Relaxed structures from a DFT study of these cases:
- Hf(NO3)4 adsorbed on a full inhibitor layer of aniline (bound by aniline → C6H6N* + ½ H2; 5.4 per nm²) on bare Cu(111)
- the reaction Hf(NO3)4 → HfN4O12* (with its ring open) at a full inhibitor layer of aniline (bound by aniline → C6H6N* + ½ H2; 5.4 per nm²) on bare Cu(111)
- the reaction [C6H5N]H* + Hf(NO3)4 → [C6H5N]Hf(NO3)3* + HNO3 at a full inhibitor layer of aniline (bound by aniline → C6H6N* + ½ H2; 5.4 per nm²) on bare Cu(111)
- Hf(NO3)4 adsorbed on a full inhibitor layer of aniline (bound by aniline → C6H6N* + ½ H2; 5.4 per nm²), less one molecule per cell, on bare Cu(111)
- the reaction Hf(NO3)4 → HfN4O12* (with its ring open) at a full inhibitor layer of aniline (bound by aniline → C6H6N* + ½ H2; 5.4 per nm²), less one molecule per cell, on bare Cu(111)
- the reaction [C6H6N]* + Hf(NO3)4 → NO3* + [C6H6N]Hf(NO3)3 at a full inhibitor layer of aniline (bound by aniline → C6H6N* + ½ H2; 5.4 per nm²), less one molecule per cell, on bare Cu(111)

They can include metastable forms and reference structures, such as a clean host or a free molecule. Learned potentials proposed many of the starting structures, and made any amorphous part.

A slab (C42Cu108H42N7), relaxed in r2SCAN+rVV10 with the first 54 atoms held:
199
Lattice="13.0813 0 0 -6.5407 11.3288 0 0 0 27.5" pbc="T T F"
Cu 2.907 0 6
Cu 7.267 0 6
Cu 11.628 0 6
Cu 0.727 1.259 6
Cu 5.087 1.259 6
Cu 9.448 1.259 6
Cu -1.454 2.518 6
Cu 2.907 2.518 6
Cu 7.267 2.518 6
Cu 0.727 3.776 6
Cu 5.087 3.776 6
Cu 9.448 3.776 6
Cu -1.454 5.035 6
Cu 2.907 5.035 6
Cu 7.267 5.035 6
Cu -3.634 6.294 6
Cu 0.727 6.294 6
Cu 5.087 6.294 6
Cu -1.454 7.553 6
Cu 2.907 7.553 6
Cu 7.267 7.553 6
Cu -3.634 8.811 6
Cu 0.727 8.811 6
Cu 5.087 8.811 6
Cu -5.814 10.07 6
Cu -1.453 10.07 6
Cu 2.907 10.07 6
Cu 1.454 0 8.055
Cu 5.814 0 8.055
Cu 10.174 0 8.055
Cu -0.727 1.259 8.055
Cu 3.634 1.259 8.055
Cu 7.994 1.259 8.055
Cu 1.454 2.518 8.055
Cu 5.814 2.518 8.055
Cu 10.174 2.518 8.055
Cu -0.727 3.776 8.055
Cu 3.634 3.776 8.055
Cu 7.994 3.776 8.055
Cu -2.907 5.035 8.055
Cu 1.454 5.035 8.055
Cu 5.814 5.035 8.055
Cu -0.727 6.294 8.055
Cu 3.634 6.294 8.055
Cu 7.994 6.294 8.055
Cu -2.907 7.553 8.055
Cu 1.454 7.553 8.055
Cu 5.814 7.553 8.055
Cu -5.087 8.811 8.055
Cu -0.727 8.811 8.055
Cu 3.634 8.811 8.055
Cu -2.907 10.07 8.055
Cu 1.454 10.07 8.055
Cu 5.814 10.07 8.055
Cu 8.687 0 10.068
Cu 6.534 1.21 10.094
Cu 10.893 1.232 10.073
Cu 2.175 1.28 10.135
Cu -0.002 2.475 10.113
Cu 4.347 2.5 10.086
Cu 8.715 2.516 10.066
Cu 6.491 3.747 10.093
Cu 2.175 3.779 10.113
Cu 10.905 3.754 10.074
Cu 4.321 5.003 10.135
Cu 8.732 5.03 10.092
Cu 0.004 5.056 10.093
Cu -2.215 6.281 10.108
Cu 2.187 6.317 10.131
Cu 6.552 6.281 10.087
Cu 4.361 7.539 10.084
Cu -2.186 8.79 10.079
Cu 2.176 8.802 10.094
Cu -0.031 10.048 10.142
Cu 4.389 10.035 10.078
Cu -4.355 10.056 10.114
Cu -6.522 11.32 10.098
Cu -2.224 11.302 10.127
Cu -4.357 7.553 10.161
Cu 0.03 7.552 10.151
Cu 6.536 8.745 10.166
Cu 7.257 4.941 12.032
Cu 2.935 10.161 11.996
Cu 11.627 0.005 12.088
Cu 5.1 1.216 12.06
Cu 9.453 1.269 12.09
Cu 7.285 2.46 12.061
Cu 11.599 2.491 12.119
Cu 0.671 3.74 12.06
Cu 9.461 3.73 12.108
Cu -1.48 4.989 12.087
Cu 5.112 6.239 12.052
Cu -1.43 7.491 12.062
Cu 7.247 10.013 12.072
Cu 2.816 0.084 12.188
Cu 2.958 2.601 12.167
Cu 5.113 3.738 12.244
Cu 2.816 5.13 12.187
Cu 9.454 6.245 12.246
Cu 3.008 7.634 12.152
Cu -3.602 8.812 12.183
Cu 0.796 8.819 12.215
Cu 5.143 8.8 12.245
Cu -1.514 10.029 12.158
Cu 0.711 11.323 12.231
Cu 0.669 1.248 12.274
Cu 0.694 6.296 12.254
Cu 7.282 7.433 12.296
N 3.956 3.314 13.83
N 3.939 8.424 13.805
N -2.587 9.495 13.816
N 0.709 10.144 13.821
N 1.823 0.775 13.856
H 7.451 4.242 13.85
N 1.812 5.877 13.864
N 8.4 6.806 13.89
H 0.291 3.64 14.107
H 3.465 4.166 14.1
H 2.316 6.716 14.143
H -1.531 6.987 14.055
H 3.456 9.286 14.061
H 7.275 9.619 14.059
H -0.195 9.759 14.095
H -3.021 10.366 14.119
H 5.403 1.02 14.166
H 2.262 1.643 14.157
H 5.202 6.034 14.22
H 8.964 0.841 14.315
H -4.321 7.678 14.271
C 7.86 4.587 14.809
C 1.462 0.089 15.026
C 4.358 2.71 15.032
C 1.361 5.274 15.044
C 8.302 5.905 14.96
C -1.667 7.534 14.995
C 4.375 7.87 15.022
C -2.221 8.818 14.993
C -5.615 10.127 15.011
C 1.381 10.42 15.027
C 5.096 1.525 15.087
C 0.589 4.106 15.051
C 4.998 6.623 15.12
C 8.768 0.198 15.175
H 7.487 2.677 15.694
C 7.85 3.684 15.86
H -0.992 5.869 16.142
H 6.825 8.428 16.129
H 0.469 8.771 16.067
H 3.762 9.592 16.136
H -0.451 2.636 16.2
C 4.004 3.311 16.25
C 0.154 3.535 16.237
H 3.427 4.225 16.235
C -1.353 6.886 16.178
C 4.17 8.594 16.205
C -2.439 9.429 16.239
C 7.202 9.44 16.183
C 1.1 9.647 16.167
H 6.044 0.065 16.326
C 1.69 0.68 16.279
C 5.471 0.979 16.306
H 2.119 1.673 16.324
C 1.687 5.846 16.288
C 8.679 6.299 16.253
H 2.28 6.755 16.315
H -2.892 10.411 16.273
C 9.272 0.549 16.421
H 5.877 5.163 16.406
C 5.379 6.119 16.355
H -4.087 7.321 16.422
H 9.9 1.43 16.503
C 8.265 4.083 17.126
C 8.662 5.403 17.311
C -1.536 7.52 17.402
C 4.514 8.071 17.439
C -2.088 8.794 17.421
C -5.655 10.04 17.418
C 1.578 10.021 17.412
C 1.395 0.004 17.453
C 5.124 1.592 17.505
C 4.383 2.766 17.465
C 0.497 4.102 17.462
C 1.266 5.263 17.472
C 5.12 6.824 17.526
C 2.392 11.144 17.553
H 8.247 3.381 17.951
H 8.974 5.748 18.291
H -1.282 7.005 18.321
H 4.333 8.663 18.33
H 1.319 9.419 18.276
H 7.213 9.499 18.332
H 1.588 0.494 18.402
H 5.43 1.152 18.447
H 4.097 3.272 18.38
H 0.167 3.648 18.388
H 1.539 5.73 18.413
H -2.266 9.306 18.361
H 9.305 0.107 18.527
H 5.419 6.412 18.483

A slab (C42Cu108H42HfN11O12), relaxed in r2SCAN+rVV10 with the first 54 atoms held:
216
Lattice="13.0813 0 0 -6.5407 11.3288 0 0 0 32.5" pbc="T T F"
Cu 2.907 0 6
Cu 7.267 0 6
Cu 11.628 0 6
Cu 0.727 1.259 6
Cu 5.087 1.259 6
Cu 9.448 1.259 6
Cu -1.454 2.518 6
Cu 2.907 2.518 6
Cu 7.267 2.518 6
Cu 0.727 3.776 6
Cu 5.087 3.776 6
Cu 9.448 3.776 6
Cu -1.454 5.035 6
Cu 2.907 5.035 6
Cu 7.267 5.035 6
Cu -3.634 6.294 6
Cu 0.727 6.294 6
Cu 5.087 6.294 6
Cu -1.454 7.553 6
Cu 2.907 7.553 6
Cu 7.267 7.553 6
Cu -3.634 8.811 6
Cu 0.727 8.811 6
Cu 5.087 8.811 6
Cu -5.814 10.07 6
Cu -1.453 10.07 6
Cu 2.907 10.07 6
Cu 1.454 0 8.056
Cu 5.814 0 8.056
Cu 10.174 0 8.056
Cu -0.727 1.259 8.056
Cu 3.634 1.259 8.056
Cu 7.994 1.259 8.056
Cu 1.454 2.518 8.056
Cu 5.814 2.518 8.056
Cu 10.174 2.518 8.056
Cu -0.727 3.776 8.056
Cu 3.634 3.776 8.056
Cu 7.994 3.776 8.056
Cu -2.907 5.035 8.056
Cu 1.454 5.035 8.056
Cu 5.814 5.035 8.056
Cu -0.727 6.294 8.056
Cu 3.634 6.294 8.056
Cu 7.994 6.294 8.056
Cu -2.907 7.553 8.056
Cu 1.454 7.553 8.056
Cu 5.814 7.553 8.056
Cu -5.087 8.811 8.056
Cu -0.727 8.811 8.056
Cu 3.634 8.811 8.056
Cu -2.907 10.07 8.056
Cu 1.454 10.07 8.056
Cu 5.814 10.07 8.056
Cu 2.172 1.225 10.074
Cu 10.869 1.232 10.091
Cu 6.507 1.259 10.077
Cu 0.013 2.47 10.111
Cu 4.371 2.486 10.098
Cu 8.738 2.498 10.128
Cu 2.162 3.797 10.079
Cu 6.525 3.794 10.129
Cu 10.899 3.761 10.077
Cu 0.007 5.035 10.1
Cu 8.721 5.021 10.098
Cu -2.196 6.294 10.06
Cu 2.195 6.309 10.15
Cu 6.563 6.294 10.119
Cu 0.015 7.505 10.122
Cu 4.364 7.523 10.087
Cu 8.68 7.574 10.061
Cu -2.166 8.818 10.094
Cu 2.191 8.815 10.128
Cu 6.509 8.764 10.12
Cu -0.043 10.029 10.092
Cu 4.34 10.031 10.118
Cu -4.355 10.078 10.078
Cu 2.163 11.321 10.089
Cu 6.53 11.315 10.082
Cu 4.334 4.983 10.152
Cu -2.175 11.308 10.283
Cu 2.848 2.541 11.972
Cu 5.098 6.213 12.045
Cu -3.643 6.409 12.01
Cu -3.642 8.848 12.031
Cu 7.247 10.001 12.016
Cu 0.591 11.304 12.009
Cu 7.29 2.486 12.059
Cu 11.615 2.481 12.073
Cu 0.661 3.716 12.102
Cu -1.472 5.045 12.053
Cu 7.31 4.994 12.137
Cu -1.445 7.513 12.096
Cu 0.716 8.792 12.094
Cu 5.09 11.3 12.065
Cu 2.851 0.042 12.233
Cu 9.499 3.753 12.166
Cu 2.864 5.009 12.237
Cu 2.971 7.606 12.175
Cu 5.109 8.782 12.185
Cu 2.814 10.155 12.18
Cu 0.665 1.196 12.256
Cu 5.069 1.274 12.318
Cu 9.454 1.259 12.262
Cu 5.092 3.751 12.274
Cu 0.729 6.3 12.269
Cu -1.459 10.004 12.469
N 9.167 0.028 13.833
N 1.818 5.729 13.843
O 8.237 5.951 13.813
N 4.043 8.282 13.795
N 1.752 0.667 13.864
N 4.914 2.547 13.892
H 5.807 6.228 13.881
H 7.126 9.502 13.862
H -0.446 4.299 13.986
H 8.171 0.042 14.057
H 7.625 2.633 14.094
Cu -2.697 8.09 14.131
H 3.54 9.101 14.132
H 3.942 2.598 14.186
H 2.428 6.439 14.243
H 11.849 0.12 14.312
H 2.013 1.561 14.274
O 9.652 4.342 14.316
N -1.739 9.763 14.447
N 9.255 5.518 14.473
H 0 7.733 14.617
C -5.332 9.76 14.733
H -2.383 10.5 14.729
C 0.272 4.086 14.784
C 1.447 4.843 14.865
C 5.385 6.523 14.852
C 4.504 7.603 14.933
C -4.803 11.05 14.889
C 7.083 2.628 15.044
C 9.828 0 15.074
C 5.688 2.581 15.062
O -3.102 6.376 15.061
C 11.22 0.041 15.202
C -0.035 8.361 15.506
C -0.878 9.484 15.524
H 7.434 7.822 15.575
H -0.992 2.603 15.669
C 7.858 8.804 15.735
C -0.077 3.175 15.772
H 6.546 5.053 15.885
C 2.237 4.7 16.017
C 5.844 5.871 15.986
C 2.309 0.026 16.137
H 3.153 5.275 16.111
C 7.817 2.725 16.218
H 8.896 2.778 16.157
C 4.1 8.017 16.211
H 1.443 11.184 16.167
C 2.522 11.235 16.247
H 2.688 1.028 16.302
C 5.059 2.614 16.316
H 3.425 8.859 16.306
H 3.977 2.627 16.355
H 12.894 0.019 16.531
C 5.275 11.325 16.456
H -2.436 4.484 16.604
H 1.314 7.118 16.604
C 0.7 8.01 16.63
C -0.897 10.279 16.681
H -1.496 11.181 16.694
C 0.712 3.041 16.907
C 1.855 3.828 17.028
C -4.625 9.119 16.951
C 5.437 6.292 17.248
C -4.157 10.412 17.151
H -1.972 6.788 17.31
C 4.566 7.373 17.347
C 5.79 2.702 17.49
C 7.179 2.761 17.454
C 3.121 11.214 17.496
C 4.506 11.258 17.612
H 0.424 2.357 17.696
C -2.316 4.7 17.658
H -4.561 8.371 17.732
C 0.634 8.774 17.791
C -0.162 9.917 17.801
H 2.471 3.758 17.919
C -2.04 5.993 18.044
H 5.81 5.79 18.131
H -3.72 10.688 18.103
H 10.405 2.663 18.276
H 4.247 7.729 18.321
H 5.269 2.75 18.44
H 7.754 2.849 18.367
H 2.495 11.152 18.379
C 10.624 3.674 18.604
H 4.986 11.225 18.584
H 1.202 8.488 18.668
H -0.202 10.549 18.683
H -1.541 8.293 19.238
C -1.87 6.293 19.409
O 8.205 6.591 19.697
C -2.27 3.949 19.943
N -1.815 7.587 19.914
O 6.961 4.859 20.198
O -4.036 9.315 20.208
C -1.948 5.249 20.352
N 7.803 5.652 20.491
H 10.751 3.159 20.682
O -5.862 10.375 20.785
N -5.111 9.463 20.916
Hf -3.431 7.432 21.145
H -1.637 5.431 21.378
O 8.406 5.666 21.627
O 7.805 8.508 21.765
O -2.599 8.95 22.544
O -2.63 6.873 23.089
N -2.286 8.08 23.437
O -1.74 8.332 24.459

A slab (C36Cu108H36N7O3), relaxed in r2SCAN+rVV10 with the first 54 atoms held:
190
Lattice="13.0813 0 0 -6.5407 11.3288 0 0 0 32.5" pbc="T T F"
Cu 2.907 0 6
Cu 7.267 0 6
Cu 11.628 0 6
Cu 0.727 1.259 6
Cu 5.087 1.259 6
Cu 9.448 1.259 6
Cu -1.454 2.518 6
Cu 2.907 2.518 6
Cu 7.267 2.518 6
Cu 0.727 3.776 6
Cu 5.087 3.776 6
Cu 9.448 3.776 6
Cu -1.454 5.035 6
Cu 2.907 5.035 6
Cu 7.267 5.035 6
Cu -3.634 6.294 6
Cu 0.727 6.294 6
Cu 5.087 6.294 6
Cu -1.454 7.553 6
Cu 2.907 7.553 6
Cu 7.267 7.553 6
Cu -3.634 8.811 6
Cu 0.727 8.811 6
Cu 5.087 8.811 6
Cu -5.814 10.07 6
Cu -1.453 10.07 6
Cu 2.907 10.07 6
Cu 1.454 0 8.056
Cu 5.814 0 8.056
Cu 10.174 0 8.056
Cu -0.727 1.259 8.056
Cu 3.634 1.259 8.056
Cu 7.994 1.259 8.056
Cu 1.454 2.518 8.056
Cu 5.814 2.518 8.056
Cu 10.174 2.518 8.056
Cu -0.727 3.776 8.056
Cu 3.634 3.776 8.056
Cu 7.994 3.776 8.056
Cu -2.907 5.035 8.056
Cu 1.454 5.035 8.056
Cu 5.814 5.035 8.056
Cu -0.727 6.294 8.056
Cu 3.634 6.294 8.056
Cu 7.994 6.294 8.056
Cu -2.907 7.553 8.056
Cu 1.454 7.553 8.056
Cu 5.814 7.553 8.056
Cu -5.087 8.811 8.056
Cu -0.727 8.811 8.056
Cu 3.634 8.811 8.056
Cu -2.907 10.07 8.056
Cu 1.454 10.07 8.056
Cu 5.814 10.07 8.056
Cu 2.168 1.222 10.077
Cu 10.868 1.237 10.101
Cu 6.502 1.261 10.081
Cu 0.01 2.467 10.124
Cu 4.367 2.491 10.098
Cu 8.727 2.484 10.109
Cu 2.16 3.795 10.077
Cu 6.521 3.791 10.127
Cu 10.908 3.758 10.071
Cu 0.01 5.034 10.1
Cu 8.715 5.023 10.088
Cu -2.197 6.292 10.075
Cu 2.197 6.309 10.147
Cu 6.558 6.293 10.123
Cu 0.011 7.509 10.121
Cu 4.366 7.521 10.096
Cu 8.683 7.559 10.078
Cu -2.169 8.817 10.097
Cu 2.191 8.815 10.124
Cu 6.513 8.762 10.125
Cu -0.047 10.033 10.092
Cu 4.343 10.034 10.118
Cu -4.358 10.069 10.081
Cu 2.163 11.319 10.087
Cu 6.529 11.316 10.086
Cu 4.334 4.986 10.162
Cu -2.185 11.311 10.265
Cu 2.847 2.538 11.97
Cu -3.618 6.355 12.039
Cu -3.643 8.828 12.034
Cu 7.243 10.008 12.022
Cu 0.601 11.317 12.006
Cu 7.296 2.497 12.066
Cu 11.616 2.496 12.105
Cu 0.668 3.716 12.111
Cu 9.491 3.744 12.105
Cu -1.465 5.027 12.067
Cu 7.321 4.987 12.137
Cu 5.101 6.203 12.07
Cu -1.454 7.52 12.11
Cu 0.717 8.801 12.09
Cu 5.092 11.311 12.072
Cu 2.844 0.024 12.23
Cu 2.855 5.001 12.239
Cu 0.725 6.319 12.241
Cu 2.967 7.611 12.173
Cu 5.105 8.797 12.186
Cu 2.819 10.157 12.17
Cu 0.671 1.204 12.281
Cu 5.061 1.277 12.303
Cu 9.45 1.269 12.274
Cu 5.103 3.75 12.284
Cu -1.455 10.012 12.42
N 9.149 0.013 13.822
N 1.76 5.721 13.821
O 8.335 6.139 13.801
H 6 6.438 13.777
N 4.048 8.288 13.789
N 1.787 0.625 13.882
N 4.9 2.534 13.891
H 7.23 9.434 13.907
H 7.606 2.48 14.139
H 1.614 11.319 14.053
H 3.927 2.63 14.172
H -0.755 4.836 14.156
H 2.419 6.376 14.24
Cu -2.69 8.229 14.196
H 3.538 9.084 14.165
H 11.8 0.393 14.302
H 2.084 1.519 14.268
N -1.697 9.881 14.402
H -0.015 7.795 14.525
N 9.234 5.696 14.621
C 5.457 6.529 14.729
H -2.303 10.65 14.683
O 9.376 4.5 14.812
C 1.29 4.867 14.834
C -5.323 9.747 14.819
C -0.039 4.421 14.866
C 4.498 7.534 14.879
C -4.805 11.045 14.942
C 5.654 2.488 15.072
C 7.05 2.453 15.079
O -3.058 6.552 15.127
C 3.28 11.28 15.056
C 11.198 0.156 15.184
C -0.072 8.374 15.446
C -0.88 9.521 15.493
H 6.645 5.004 15.656
H 7.376 7.861 15.744
C 5.89 5.767 15.806
H -1.529 3.251 15.859
C -0.493 3.571 15.868
C 2.14 4.476 15.882
H 3.166 4.833 15.89
C 7.799 8.848 15.877
H 1.474 10.846 16.137
C 2.258 0.074 16.197
H 8.844 2.451 16.235
C 4.007 7.779 16.169
C 2.542 11.011 16.219
H 2.633 1.081 16.331
C 5.005 2.518 16.316
C 7.763 2.453 16.269
H 3.926 2.595 16.333
H 3.285 8.574 16.316
C 11.805 0.1 16.43
H 12.871 0.26 16.505
H 1.179 7.022 16.532
C 0.596 7.935 16.58
C -0.922 10.256 16.688
H -1.502 11.169 16.725
C 0.357 3.189 16.896
C 1.666 3.667 16.906
C 5.389 6.017 17.079
C -4.736 9.215 17.102
C 4.456 7.037 17.25
C -4.25 10.508 17.255
C 5.715 2.5 17.505
C 7.105 2.466 17.494
C 3.151 10.977 17.462
C 4.52 11.183 17.578
H -0.002 2.547 17.691
H 2.33 3.406 17.724
C 0.51 8.644 17.774
C -0.241 9.815 17.812
H 5.737 5.432 17.921
H -4.703 8.506 17.919
H 4.069 7.26 18.239
H -3.828 10.824 18.202
H 2.545 10.778 18.339
H 5.176 2.53 18.446
H 7.669 2.457 18.419
H 5.009 11.144 18.545
H 1.027 8.291 18.658
H -0.298 10.399 18.724

A molecule (C6H6HfN4O9), relaxed in r2SCAN+rVV10:
26
C6H6HfN4O9
N 0.152 0.555 -0.697
C 0.05 -0.733 -1.234
C 0.335 -0.968 -2.583
C 0.23 -2.245 -3.113
C -0.16 -3.309 -2.309
C -0.446 -3.079 -0.968
C -0.346 -1.806 -0.429
H 0.378 1.217 -1.441
H 0.643 -0.141 -3.215
H 0.455 -2.407 -4.16
H -0.242 -4.306 -2.723
H -0.755 -3.899 -0.331
H -0.579 -1.641 0.616
Hf 0.057 1.529 1.063
O 0.1 1.56 3.287
N 0.572 0.361 3.375
O 0.804 -0.185 4.402
O 0.763 -0.186 2.213
O 2.203 2.081 1.295
N 2.042 3.235 0.76
O 2.902 4.032 0.595
O 0.796 3.444 0.404
O -1.915 0.628 1.524
N -2.554 1.723 1.307
O -3.729 1.846 1.402
O -1.756 2.697 0.959
